Relaxed structures: Ti6Ga2C

A uniaxial stress strained Ti6Ga2C along [001]. Positive strain is tensile. Indices refer to the conventional cell of the ordered crystal (P4/mmm). The atoms and the rest of the lattice relaxed, so that the only stress is the imposed one.

Ti6Ga2C (P4/mmm), relaxed in LDA (CP2K):
{"group": "P4/mmm", "cell": {"a": 4.066, "c": 7.785}, "sites": [["C", "1a", 0, 0, 0], ["Ga", "2h", 0.5, 0.5, 0.2505], ["Ti", "2e", 0, 0.5, 0.5], ["Ti", "2f", 0, 0.5, 0], ["Ti", "2g", 0, 0, 0.2667]]}

Ti6Ga2C (P4/mmm), -2% uniaxial strain along [001], relaxed in r2SCAN (our DFT code):
{"group": "P4/mmm", "cell": {"a": 4.151, "c": 7.819}, "sites": [["C", "1a", 0, 0, 0], ["Ga", "2h", 0.5, 0.5, 0.2519], ["Ti", "2e", 0, 0.5, 0.5], ["Ti", "2f", 0, 0.5, 0], ["Ti", "2g", 0, 0, 0.2675]]}

Ti6Ga2C (P4/mmm), -2% uniaxial strain along [001], relaxed in PBEsol (our DFT code):
{"group": "P4/mmm", "cell": {"a": 4.122, "c": 7.737}, "sites": [["C", "1a", 0, 0, 0], ["Ga", "2h", 0.5, 0.5, 0.2511], ["Ti", "2e", 0, 0.5, 0.5], ["Ti", "2f", 0, 0.5, 0], ["Ti", "2g", 0, 0, 0.2681]]}

Ti6Ga2C (P4/mmm), -2% uniaxial strain along [001], relaxed in HSE06 (our DFT code):
{"group": "P4/mmm", "cell": {"a": 4.134, "c": 7.831}, "sites": [["C", "1a", 0, 0, 0], ["Ga", "2h", 0.5, 0.5, 0.2506], ["Ti", "2e", 0, 0.5, 0.5], ["Ti", "2f", 0, 0.5, 0], ["Ti", "2g", 0, 0, 0.2671]]}

Ti6Ga2C (P4/mmm), -2% uniaxial strain along [001], relaxed in LDA (CP2K):
{"group": "P4/mmm", "cell": {"a": 4.09, "c": 7.629}, "sites": [["C", "1a", 0, 0, 0], ["Ga", "2h", 0.5, 0.5, 0.2506], ["Ti", "2e", 0, 0.5, 0.5], ["Ti", "2f", 0, 0.5, 0], ["Ti", "2g", 0, 0, 0.2697]]}

Ti6Ga2C (P4/mmm), -1% uniaxial strain along [001], relaxed in r2SCAN (our DFT code):
{"group": "P4/mmm", "cell": {"a": 4.139, "c": 7.899}, "sites": [["C", "1a", 0, 0, 0], ["Ga", "2h", 0.5, 0.5, 0.2518], ["Ti", "2e", 0, 0.5, 0.5], ["Ti", "2f", 0, 0.5, 0], ["Ti", "2g", 0, 0, 0.2661]]}

Ti6Ga2C (P4/mmm), -1% uniaxial strain along [001], relaxed in PBEsol (our DFT code):
{"group": "P4/mmm", "cell": {"a": 4.11, "c": 7.816}, "sites": [["C", "1a", 0, 0, 0], ["Ga", "2h", 0.5, 0.5, 0.251], ["Ti", "2e", 0, 0.5, 0.5], ["Ti", "2f", 0, 0.5, 0], ["Ti", "2g", 0, 0, 0.2667]]}

Ti6Ga2C (P4/mmm), -1% uniaxial strain along [001], relaxed in HSE06 (our DFT code):
{"group": "P4/mmm", "cell": {"a": 4.123, "c": 7.911}, "sites": [["C", "1a", 0, 0, 0], ["Ga", "2h", 0.5, 0.5, 0.2505], ["Ti", "2e", 0, 0.5, 0.5], ["Ti", "2f", 0, 0.5, 0], ["Ti", "2g", 0, 0, 0.2658]]}

Ti6Ga2C (P4/mmm), -1% uniaxial strain along [001], relaxed in LDA (CP2K):
{"group": "P4/mmm", "cell": {"a": 4.078, "c": 7.707}, "sites": [["C", "1a", 0, 0, 0], ["Ga", "2h", 0.5, 0.5, 0.2506], ["Ti", "2e", 0, 0.5, 0.5], ["Ti", "2f", 0, 0.5, 0], ["Ti", "2g", 0, 0, 0.2682]]}

Ti6Ga2C (P4/mmm), +1% uniaxial strain along [001], relaxed in r2SCAN (our DFT code):
{"group": "P4/mmm", "cell": {"a": 4.116, "c": 8.059}, "sites": [["C", "1a", 0, 0, 0], ["Ga", "2h", 0.5, 0.5, 0.2516], ["Ti", "2e", 0, 0.5, 0.5], ["Ti", "2f", 0, 0.5, 0], ["Ti", "2g", 0, 0, 0.2635]]}

Ti6Ga2C (P4/mmm), +1% uniaxial strain along [001], relaxed in PBEsol (our DFT code):
{"group": "P4/mmm", "cell": {"a": 4.087, "c": 7.974}, "sites": [["C", "1a", 0, 0, 0], ["Ga", "2h", 0.5, 0.5, 0.2509], ["Ti", "2e", 0, 0.5, 0.5], ["Ti", "2f", 0, 0.5, 0], ["Ti", "2g", 0, 0, 0.2638]]}

Ti6Ga2C (P4/mmm), +1% uniaxial strain along [001], relaxed in HSE06 (our DFT code):
{"group": "P4/mmm", "cell": {"a": 4.101, "c": 8.071}, "sites": [["C", "1a", 0, 0, 0], ["Ga", "2h", 0.5, 0.5, 0.2501], ["Ti", "2e", 0, 0.5, 0.5], ["Ti", "2f", 0, 0.5, 0], ["Ti", "2g", 0, 0, 0.2631]]}

Ti6Ga2C (P4/mmm), +1% uniaxial strain along [001], relaxed in LDA (CP2K):
{"group": "P4/mmm", "cell": {"a": 4.055, "c": 7.863}, "sites": [["C", "1a", 0, 0, 0], ["Ga", "2h", 0.5, 0.5, 0.2505], ["Ti", "2e", 0, 0.5, 0.5], ["Ti", "2f", 0, 0.5, 0], ["Ti", "2g", 0, 0, 0.2652]]}

Ti6Ga2C (P4/mmm), +2% uniaxial strain along [001], relaxed in r2SCAN (our DFT code):
{"group": "P4/mmm", "cell": {"a": 4.106, "c": 8.139}, "sites": [["C", "1a", 0, 0, 0], ["Ga", "2h", 0.5, 0.5, 0.2515], ["Ti", "2e", 0, 0.5, 0.5], ["Ti", "2f", 0, 0.5, 0], ["Ti", "2g", 0, 0, 0.2621]]}

Ti6Ga2C (P4/mmm), +2% uniaxial strain along [001], relaxed in PBEsol (our DFT code):
{"group": "P4/mmm", "cell": {"a": 4.077, "c": 8.053}, "sites": [["C", "1a", 0, 0, 0], ["Ga", "2h", 0.5, 0.5, 0.2508], ["Ti", "2e", 0, 0.5, 0.5], ["Ti", "2f", 0, 0.5, 0], ["Ti", "2g", 0, 0, 0.2624]]}

Ti6Ga2C (P4/mmm), +2% uniaxial strain along [001], relaxed in HSE06 (our DFT code):
{"group": "P4/mmm", "cell": {"a": 4.091, "c": 8.151}, "sites": [["C", "1a", 0, 0, 0], ["Ga", "2h", 0.5, 0.5, 0.2499], ["Ti", "2e", 0, 0.5, 0.5], ["Ti", "2f", 0, 0.5, 0], ["Ti", "2g", 0, 0, 0.2618]]}

Ti6Ga2C (P4/mmm), +2% uniaxial strain along [001], relaxed in LDA (CP2K):
{"group": "P4/mmm", "cell": {"a": 4.043, "c": 7.941}, "sites": [["C", "1a", 0, 0, 0], ["Ga", "2h", 0.5, 0.5, 0.2504], ["Ti", "2e", 0, 0.5, 0.5], ["Ti", "2f", 0, 0.5, 0], ["Ti", "2g", 0, 0, 0.2637]]}

Ti6Ga2C (P4/mmm), +2% uniaxial strain along [001], other dimensions held, relaxed in r2SCAN (our DFT code):
{"group": "P4/mmm", "cell": {"a": 4.127, "c": 8.139}, "sites": [["C", "1a", 0, 0, 0], ["Ga", "2h", 0.5, 0.5, 0.2517], ["Ti", "2e", 0, 0.5, 0.5], ["Ti", "2f", 0, 0.5, 0], ["Ti", "2g", 0, 0, 0.2623]]}

Ti6Ga2C (P4/mmm), +2% uniaxial strain along [001], other dimensions held, relaxed in PBEsol (our DFT code):
{"group": "P4/mmm", "cell": {"a": 4.098, "c": 8.053}, "sites": [["C", "1a", 0, 0, 0], ["Ga", "2h", 0.5, 0.5, 0.251], ["Ti", "2e", 0, 0.5, 0.5], ["Ti", "2f", 0, 0.5, 0], ["Ti", "2g", 0, 0, 0.2625]]}

Ti6Ga2C (P4/mmm), +2% uniaxial strain along [001], other dimensions held, relaxed in HSE06 (our DFT code):
{"group": "P4/mmm", "cell": {"a": 4.112, "c": 8.151}, "sites": [["C", "1a", 0, 0, 0], ["Ga", "2h", 0.5, 0.5, 0.25], ["Ti", "2e", 0, 0.5, 0.5], ["Ti", "2f", 0, 0.5, 0], ["Ti", "2g", 0, 0, 0.262]]}

Ti6Ga2C (P4/mmm), +2% uniaxial strain along [001], other dimensions held, relaxed in LDA (CP2K):
{"group": "P4/mmm", "cell": {"a": 4.066, "c": 7.941}, "sites": [["C", "1a", 0, 0, 0], ["Ga", "2h", 0.5, 0.5, 0.2505], ["Ti", "2e", 0, 0.5, 0.5], ["Ti", "2f", 0, 0.5, 0], ["Ti", "2g", 0, 0, 0.2638]]}
